Relaxed surfaces of LaTlNi2Fe6Sb24 (R-3)

Miller indices refer to the conventional cell with roughly a = 12.9 Å, c = 15.9 Å. A slab's termination, or an adsorbate's site, needn't be the most stable one. Unless it was free, the lattice is the bulk crystal's, which may come from another functional.

A (10-11) slab (12 Fe, 2 La, 4 Ni, 48 Sb and 2 Tl atoms), relaxed in r2SCAN with the first 34 atoms held:
68
Lattice="9.1502 0 0 -0.0177 9.1502 0 0 0 32.5251" pbc="T T F"
La 9.133 0.018 12.43
Sb 1.468 3.078 12.424
Sb 7.663 3.114 12.402
Sb 7.629 6.108 12.436
Sb 1.434 6.072 12.458
Sb 3.04 0.027 13.922
Sb 4.514 3.145 13.901
Sb 4.541 6.079 13.943
Sb 6.016 9.143 13.893
Fe 2.241 2.293 14.695
Ni 6.845 2.301 14.709
Fe 2.236 6.907 14.698
Fe 6.85 6.905 14.701
Sb 0.001 1.487 15.526
Sb 1.48 4.596 15.521
Sb 9.118 7.682 15.49
Sb 7.647 4.634 15.555
Sb 3.062 1.539 17.007
Sb 5.996 1.497 17.04
Tl 4.54 4.602 17.005
Sb 3.084 7.706 16.97
Sb 6.018 7.664 17.003
Sb 9.111 1.521 18.52
Sb 1.433 4.569 18.455
Sb 7.599 4.607 18.489
Sb 9.078 7.716 18.484
Fe 2.23 2.298 19.309
Fe 6.844 2.296 19.313
Ni 2.235 6.902 19.301
Fe 6.838 6.91 19.315
Sb 6.058 0.026 20.088
Sb 3.064 0.06 20.117
Sb 4.539 3.124 20.067
Sb 4.566 6.058 20.109
Tl 4.116 4.518 7.442
Sb 6.058 1.483 7.805
Sb 2.789 7.595 7.807
Sb 3.146 1.367 7.92
Sb 5.804 7.702 7.937
Sb 1.401 4.587 9.213
Sb 9.104 7.797 9.36
Sb 9.141 1.451 9.506
Sb 7.648 4.6 9.501
Fe 2.232 2.285 10.117
Fe 6.882 2.303 10.111
Fe 6.823 6.878 10.092
Ni 2.218 6.897 10.215
Sb 4.544 3.129 10.85
Sb 3.091 0.04 10.923
Sb 6.059 0.026 10.86
Sb 4.555 6.032 10.914
La 9.131 0.057 21.497
Sb 1.46 3.117 21.539
Sb 7.671 3.164 21.503
Sb 7.617 6.112 21.549
Sb 1.415 6.071 21.568
Sb 4.498 3.143 23.123
Sb 3.025 0.031 23.221
Sb 6.013 0.007 23.185
Sb 4.511 6.061 23.152
Ni 6.896 2.353 23.705
Fe 2.137 2.357 23.754
Fe 6.882 6.835 23.763
Fe 2.14 6.852 23.756
Sb 9.079 7.744 24.511
Sb 9.101 1.448 24.552
Sb 1.459 4.599 24.566
Sb 7.607 4.623 24.577

A (3-1-24) slab (24 Fe, 4 La, 8 Ni, 96 Sb and 4 Tl atoms), relaxed in r2SCAN:
136
Lattice="9.1502 0 0 0.0353 28.9188 0 0 0 27.2484" pbc="T T F"
Fe 6.877 0.069 8.099
Fe 7.004 14.564 8.1
Tl 4.473 11.516 8.585
Sb 6.203 24.547 8.65
Sb 0.028 0.449 8.747
Sb 7.617 10.114 8.75
Sb 4.698 14.95 8.748
Sb 3.205 24.639 8.737
Sb 4.579 5.339 8.822
Sb 1.445 10.133 8.762
Sb 0.07 19.795 8.792
Sb 3.086 2.029 9.271
Sb 6.029 1.994 9.32
Sb 1.603 16.446 9.263
Sb 7.828 16.513 9.289
Fe 2.37 4.421 9.431
Sb 1.439 6.698 9.402
Sb 7.776 6.716 9.369
Fe 7.008 18.884 9.421
Ni 6.839 4.408 9.496
Ni 2.318 18.863 9.48
Sb 3.254 21.181 9.458
Sb 6.081 21.175 9.454
La 0.117 25.966 9.548
Sb 0.044 3.421 9.648
Sb 7.684 12.904 9.745
Sb 4.687 17.83 9.658
Sb 3.16 27.42 9.715
Sb 6.149 27.378 9.744
Sb 1.495 12.909 9.772
Sb 0.091 22.522 9.832
Sb 4.599 8.115 9.875
Fe 2.313 8.663 10.708
Fe 6.876 8.668 10.724
Fe 2.341 23.187 10.675
Fe 6.981 23.19 10.679
Sb 4.589 14.037 11.525
Sb 0.024 9.204 11.648
Sb 9.182 28.555 11.589
Sb 4.657 23.668 11.669
Sb 3.091 4.392 11.757
Sb 6.018 4.446 11.837
Sb 1.482 18.847 11.821
Sb 7.717 18.873 11.781
Sb 3.138 1.05 12.088
Sb 6.08 1.007 12.119
Sb 3.15 10.625 12.134
Sb 1.577 15.476 12.061
Sb 7.75 15.506 12.086
Ni 2.34 27.474 12.136
Fe 6.947 27.461 12.122
Sb 6.049 10.58 12.216
Fe 2.311 13.034 12.155
Ni 6.927 13.029 12.174
Tl 4.628 20.173 12.247
Sb 1.572 25.028 12.235
Sb 7.695 25.067 12.203
La 9.138 5.84 12.349
Sb 0.015 2.5 12.518
Sb 4.656 16.899 12.512
Sb 3.124 7.212 12.649
Sb 7.749 21.659 12.63
Sb 6.098 7.244 12.715
Sb 0.083 11.97 12.659
Sb 1.569 21.657 12.674
Sb 4.661 26.455 12.69
Fe 2.273 2.938 13.604
Fe 6.901 2.942 13.609
Fe 2.337 17.341 13.639
Fe 6.965 17.345 13.644
Sb 3.141 13.04 14.533
Sb 9.155 8.313 14.59
Sb 6.114 13.072 14.599
Sb 4.613 22.747 14.558
Sb 1.525 27.543 14.618
Sb 7.705 27.545 14.575
Sb 4.583 3.384 14.737
Sb 0.074 17.783 14.73
La 0.101 14.444 14.899
Tl 4.611 0.11 15.001
Sb 3.189 9.703 15.033
Sb 1.579 24.135 15.045
Sb 7.701 24.175 15.014
Fe 6.928 7.249 15.094
Ni 2.311 7.255 15.075
Sb 6.088 9.658 15.115
Sb 3.158 19.276 15.129
Fe 2.327 21.741 15.126
Ni 6.934 21.728 15.112
Sb 1.488 4.777 15.162
Sb 7.662 4.808 15.187
Sb 6.1 19.234 15.16
Sb 7.757 1.436 15.427
Sb 3.22 15.838 15.411
Sb 1.521 1.41 15.467
Sb 6.148 15.892 15.492
Sb 0.064 11.08 15.6
Sb 4.617 25.534 15.579
Sb 4.649 6.246 15.724
Sb 0.092 20.647 15.66
Fe 2.363 11.615 16.524
Fe 6.926 11.621 16.54
Fe 2.293 26.012 16.57
Fe 6.932 26.016 16.573
Sb 4.639 12.169 17.374
Sb 0.033 26.68 17.416
Sb 1.554 7.379 17.503
Sb 7.744 7.374 17.477
Sb 3.125 21.824 17.505
Sb 6.114 21.782 17.534
Sb 4.551 2.454 17.59
Sb 0.044 16.863 17.6
La 9.157 23.236 17.701
Fe 2.231 1.399 17.827
Ni 6.92 1.42 17.768
Sb 7.8 13.586 17.846
Ni 2.4 15.875 17.752
Fe 6.868 15.862 17.818
Sb 3.193 28.027 17.794
Sb 6.019 28.021 17.79
Sb 1.463 13.567 17.88
Sb 3.209 18.289 17.928
Sb 1.41 3.77 17.96
Sb 7.636 3.837 17.986
Sb 6.153 18.255 17.977
Sb 4.659 14.944 18.426
Sb 0.019 0.489 18.456
Sb 4.54 5.333 18.5
Sb 7.794 10.15 18.487
Sb 1.622 10.17 18.499
Sb 0.06 19.834 18.502
Sb 6.069 24.563 18.511
Sb 3.071 24.655 18.599
Tl 4.766 8.768 18.663
Fe 2.234 5.719 19.149
Fe 2.362 20.214 19.15

A (01-12) slab (12 Fe, 2 La, 4 Ni, 48 Sb and 2 Tl atoms), relaxed in r2SCAN with the first 24 atoms held:
68
Lattice="9.1502 0 0 0 12.9279 0 0 0 27.5488" pbc="T T F"
La 0 0 12.135
Fe 2.265 3.206 12.133
Fe 6.879 3.202 12.133
Tl 4.575 6.464 12.135
Fe 2.271 9.726 12.137
Fe 6.885 9.722 12.138
Sb 1.468 5.415 13.137
Sb 7.635 5.417 13.187
Sb 0.003 9.712 13.245
Sb 3.057 11.879 13.196
Sb 6.051 11.875 13.151
Sb 4.574 3.252 13.252
Sb 1.486 2.166 14.296
Sb 7.681 2.207 14.307
Sb 6.053 8.629 14.301
Sb 3.119 8.682 14.307
Fe 2.259 0.004 15.346
Ni 6.862 0 15.361
Sb 4.531 1.168 15.388
Sb 4.601 5.295 15.359
Ni 2.27 6.464 15.385
Fe 6.874 6.46 15.401
Sb 9.114 7.618 15.384
Sb 0.019 11.774 15.362
Sb 1.367 8.514 7.844
Sb 5.946 2.049 7.874
Sb 3.027 2.051 7.913
Sb 7.6 8.51 7.916
Sb 0.011 5.408 8.908
Sb 4.589 11.841 8.929
Fe 6.808 0 9.043
Sb 9.124 0.912 8.969
Fe 2.214 6.475 9.014
Ni 6.889 6.427 9.137
Sb 4.531 7.318 9.068
Ni 2.31 12.89 9.149
Sb 3.077 4.231 9.896
Sb 6.01 4.188 9.927
Sb 1.442 10.658 9.911
Sb 7.65 10.699 9.889
Sb 9.149 3.171 10.916
Sb 4.576 9.642 10.938
Sb 3.144 1.101 11.146
Sb 6.077 1.079 11.096
Sb 1.505 7.545 11.105
Sb 7.728 7.567 11.162
Sb 1.461 4.254 16.383
Sb 7.618 4.278 16.396
Sb 3.107 10.813 16.416
Sb 5.994 10.756 16.398
Sb 1.575 0.974 17.628
Sb 7.694 0.994 17.597
Sb 4.554 3.185 17.576
Sb 3.086 7.468 17.642
Sb 6.072 7.472 17.59
Sb 9.145 9.688 17.62
La 9.117 6.383 18.371
Fe 2.174 3.352 18.522
Fe 2.358 9.745 18.504
Fe 6.766 9.743 18.5
Fe 6.946 3.311 18.553
Sb 4.563 9.833 19.398
Sb 0.006 3.143 19.561
Sb 7.68 11.799 19.638
Sb 3.082 5.373 19.737
Sb 1.506 11.812 19.701
Sb 6.1 5.37 19.758
Tl 6.036 1.5 20.425

A (11-20) slab (12 Fe, 2 La, 4 Ni, 48 Sb and 2 Tl atoms), relaxed in r2SCAN with the first 24 atoms held:
68
Lattice="9.1502 0 0 0.0353 12.9528 0 0 0 27.5714" pbc="T T F"
Tl 4.575 0 12.119
Fe 2.277 3.266 12.115
Ni 6.88 3.25 12.119
La 0.018 6.476 12.119
Ni 2.306 9.703 12.119
Fe 6.909 9.687 12.123
Sb 3.075 5.416 13.168
Sb 6.069 5.46 13.172
Sb 7.67 11.901 13.166
Sb 1.503 11.951 13.168
Sb 0.037 3.249 13.273
Sb 4.637 9.729 13.287
Sb 3.097 2.166 14.284
Sb 6.031 2.172 14.337
Sb 1.487 8.648 14.326
Sb 7.682 8.638 14.285
Sb 0.021 5.366 15.335
Fe 2.289 6.475 15.321
Fe 6.903 6.474 15.325
Sb 4.61 11.835 15.33
Fe 2.265 0.003 15.377
Fe 6.879 0.002 15.381
Sb 9.147 1.11 15.367
Sb 4.594 7.594 15.371
Sb 1.468 2.043 7.825
Sb 7.689 2.039 7.827
Sb 3.133 8.515 7.837
Sb 6.05 8.521 7.852
Sb 4.593 5.467 8.936
Sb 0.042 11.979 8.916
Fe 2.261 -0.001 9.029
Sb 9.169 7.359 8.987
Fe 6.928 12.95 9.033
Sb 4.581 0.834 9.078
Fe 2.322 6.479 9.059
Fe 6.854 6.477 9.059
Sb 7.695 4.224 9.818
Sb 3.145 10.693 9.822
Sb 1.497 4.226 9.863
Sb 6.091 10.699 9.888
Sb 4.55 3.202 10.88
Sb 9.15 9.672 10.869
Sb 7.7 1.04 11.095
Sb 1.506 1.085 11.097
Sb 3.136 7.53 11.09
Sb 6.094 7.57 11.094
Sb 3.189 4.369 16.31
Sb 1.541 10.771 16.348
Sb 7.695 10.761 16.289
Sb 6.044 4.365 16.386
Sb 4.557 9.652 17.517
Sb 3.083 0.928 17.598
Sb 6.086 0.988 17.59
Sb 9.117 3.202 17.558
Sb 1.581 7.441 17.622
Sb 7.68 7.409 17.573
La 9.15 12.792 18.318
Ni 2.339 3.268 18.385
Fe 6.757 3.299 18.496
Ni 6.95 9.744 18.451
Fe 2.186 9.85 18.518
Sb 4.554 3.323 19.359
Sb 1.537 5.335 19.64
Sb 0.033 9.487 19.586
Sb 7.733 5.31 19.657
Sb 3.16 11.82 19.732
Sb 6.202 11.783 19.75
Tl 5.97 8.057 20.48

A (11-20) slab (12 Fe, 2 La, 4 Ni, 48 Sb and 2 Tl atoms), relaxed in r2SCAN with the first 24 atoms held:
68
Lattice="9.1502 0 0 0.0353 12.9528 0 0 0 27.5714" pbc="T T F"
Tl 4.575 0 12.119
Fe 2.277 3.266 12.115
Ni 6.88 3.25 12.119
La 0.018 6.476 12.119
Ni 2.306 9.703 12.119
Fe 6.909 9.687 12.123
Sb 3.075 5.416 13.168
Sb 6.069 5.46 13.172
Sb 7.67 11.901 13.166
Sb 1.503 11.951 13.168
Sb 0.037 3.249 13.273
Sb 4.637 9.729 13.287
Sb 3.097 2.166 14.284
Sb 6.031 2.172 14.337
Sb 1.487 8.648 14.326
Sb 7.682 8.638 14.285
Sb 0.021 5.366 15.335
Fe 2.289 6.475 15.321
Fe 6.903 6.474 15.325
Sb 4.61 11.835 15.33
Fe 2.265 0.003 15.377
Fe 6.879 0.002 15.381
Sb 9.147 1.11 15.367
Sb 4.594 7.594 15.371
Sb 1.462 2.044 7.834
Sb 7.681 2.039 7.831
Sb 3.131 8.517 7.848
Sb 6.047 8.524 7.862
Sb 4.59 5.462 8.927
Sb 0.039 11.971 8.9
Fe 2.258 0.002 9.031
Sb 9.166 7.352 8.983
Fe 6.927 12.95 9.038
Sb 4.579 0.837 9.076
Fe 2.319 6.479 9.067
Fe 6.854 6.476 9.064
Sb 7.69 4.225 9.82
Sb 3.14 10.7 9.828
Sb 1.495 4.229 9.869
Sb 6.088 10.703 9.895
Sb 4.55 3.201 10.874
Sb 9.148 9.669 10.858
Sb 7.701 1.04 11.096
Sb 1.504 1.086 11.097
Sb 3.136 7.529 11.094
Sb 6.094 7.568 11.095
Sb 3.186 4.367 16.312
Sb 1.544 10.772 16.349
Sb 7.696 10.765 16.288
Sb 6.045 4.364 16.389
Sb 4.557 9.653 17.514
Sb 3.087 0.933 17.597
Sb 6.088 0.994 17.59
Sb 9.12 3.206 17.559
Sb 1.584 7.438 17.621
Sb 7.682 7.409 17.569
La 9.156 12.798 18.321
Ni 2.342 3.268 18.391
Ni 6.949 9.746 18.446
Fe 6.761 3.298 18.501
Fe 2.189 9.849 18.518
Sb 4.558 3.316 19.37
Sb 1.547 5.332 19.649
Sb 0.034 9.499 19.583
Sb 7.742 5.306 19.655
Sb 3.171 11.818 19.728
Sb 6.206 11.785 19.744
Tl 6.063 8.053 20.513

A (10-11) slab (24 Fe, 4 La, 8 Ni, 96 Sb and 4 Tl atoms), relaxed in r2SCAN:
136
Lattice="9.1502 0 0 0.0353 18.3004 0 0 0 34.0102" pbc="T T F"
Tl 4.445 14.069 7.559
Sb 1.434 12.235 7.833
Sb 7.502 15.563 7.834
Sb 1.298 15.15 7.936
Sb 7.653 12.489 7.951
Sb 7.784 0.05 9.41
Sb 4.592 1.555 9.424
Sb 4.59 7.635 9.395
Sb 7.779 9.136 9.446
Sb 4.616 16.889 9.351
Sb 1.467 0.033 9.488
Sb 1.449 9.12 9.491
Sb 4.604 10.619 9.486
Fe 2.33 11.41 10.104
Fe 6.882 11.432 10.097
Fe 2.332 16.047 10.075
Fe 2.342 2.207 10.25
Fe 6.839 2.212 10.242
Fe 2.372 6.955 10.252
Ni 6.857 6.955 10.302
Ni 6.911 16.077 10.265
Sb 0.019 3.089 10.735
Sb 3.134 4.579 10.817
Sb 0.054 6.062 10.779
Sb 6.062 4.556 10.851
Sb 0.044 12.222 10.852
Sb 3.152 13.731 10.86
Sb 6.056 13.725 10.938
Sb 0.062 15.209 10.925
Sb 3.123 1.466 12.433
Sb 3.13 10.645 12.407
Sb 6.114 10.682 12.441
Sb 3.108 16.807 12.411
La 9.132 0.023 12.503
Sb 6.089 1.514 12.466
Sb 3.104 7.688 12.46
Sb 6.044 7.734 12.508
La 9.158 9.171 12.529
Sb 6.075 16.878 12.499
Sb 9.146 3.121 13.802
Sb 3.151 4.626 13.842
Sb 0.038 6.097 13.833
Sb 6.094 4.604 13.874
Sb 9.166 12.281 13.89
Sb 3.171 13.781 13.889
Sb 6.099 13.751 13.948
Sb 0.053 15.245 13.936
Ni 2.293 2.305 14.708
Fe 6.922 2.298 14.698
Fe 2.296 6.899 14.694
Fe 6.929 6.904 14.696
Fe 6.93 11.45 14.702
Ni 2.313 11.458 14.716
Fe 2.318 16.041 14.695
Fe 6.937 16.048 14.716
Sb 7.675 0.023 15.514
Sb 4.609 7.649 15.533
Sb 1.506 9.14 15.539
Sb 7.691 9.169 15.511
Sb 4.622 16.805 15.528
Sb 1.524 18.294 15.529
Sb 4.641 1.503 15.555
Sb 4.652 10.649 15.551
Tl 4.618 4.595 16.946
Sb 1.499 3.15 17.022
Sb 7.677 3.122 16.99
Sb 7.729 6.047 16.951
Sb 1.548 6.078 16.995
Sb 7.691 12.275 17.015
Sb 1.561 15.231 17.02
Sb 7.74 15.203 16.989
Sb 1.51 12.306 17.059
Tl 4.62 13.758 17.064
Sb 1.528 0.03 18.497
Sb 7.714 0.059 18.481
Sb 4.617 1.548 18.482
Sb 4.587 7.705 18.459
Sb 1.547 9.184 18.499
Sb 7.732 9.213 18.471
Sb 4.629 10.704 18.477
Sb 4.598 16.85 18.455
Fe 2.302 2.305 19.294
Fe 6.921 2.312 19.315
Fe 2.308 6.903 19.308
Ni 6.925 6.895 19.294
Fe 2.309 11.449 19.314
Fe 6.943 11.454 19.316
Ni 6.945 16.048 19.302
Fe 2.316 16.055 19.312
Sb 0.036 3.109 20.074
Sb 3.14 4.602 20.062
Sb 6.068 4.572 20.121
Sb 0.073 6.072 20.121
Sb 3.145 13.749 20.136
Sb 0.05 12.257 20.177
Sb 6.088 13.727 20.168
Sb 0.092 15.232 20.209
La 0.071 0.029 21.507
Sb 3.163 1.476 21.511
La 0.081 9.182 21.481
Sb 3.195 10.619 21.502
Sb 3.15 16.839 21.545
Sb 6.13 1.546 21.599
Sb 3.124 7.671 21.57
Sb 6.108 7.708 21.603
Sb 6.134 10.665 21.55
Sb 6.115 16.887 21.577
Sb 0.026 3.144 23.086
Sb 3.182 4.628 23.073
Sb 6.087 4.622 23.15
Sb 0.044 6.131 23.159
Sb 0.034 12.291 23.231
Sb 3.177 13.797 23.159
Sb 6.105 13.774 23.193
Sb 0.069 15.264 23.275
Ni 2.328 2.276 23.745
Ni 2.381 11.398 23.708
Fe 6.867 11.398 23.758
Fe 2.4 16.141 23.768
Fe 6.896 16.146 23.76
Fe 6.906 2.307 23.935
Fe 2.357 6.921 23.913
Fe 6.909 6.944 23.906
Sb 7.736 0.02 24.523
Sb 4.634 7.734 24.524
Sb 7.79 9.233 24.52
Sb 1.419 0.003 24.6
Sb 1.46 9.217 24.565
Sb 4.648 10.719 24.615
Sb 4.646 16.798 24.586
Sb 4.622 1.464 24.659
Sb 7.941 3.204 26.074
Sb 1.586 5.864 26.059
Sb 1.736 2.79 26.176
Sb 7.805 6.119 26.177
Tl 4.794 4.285 26.451
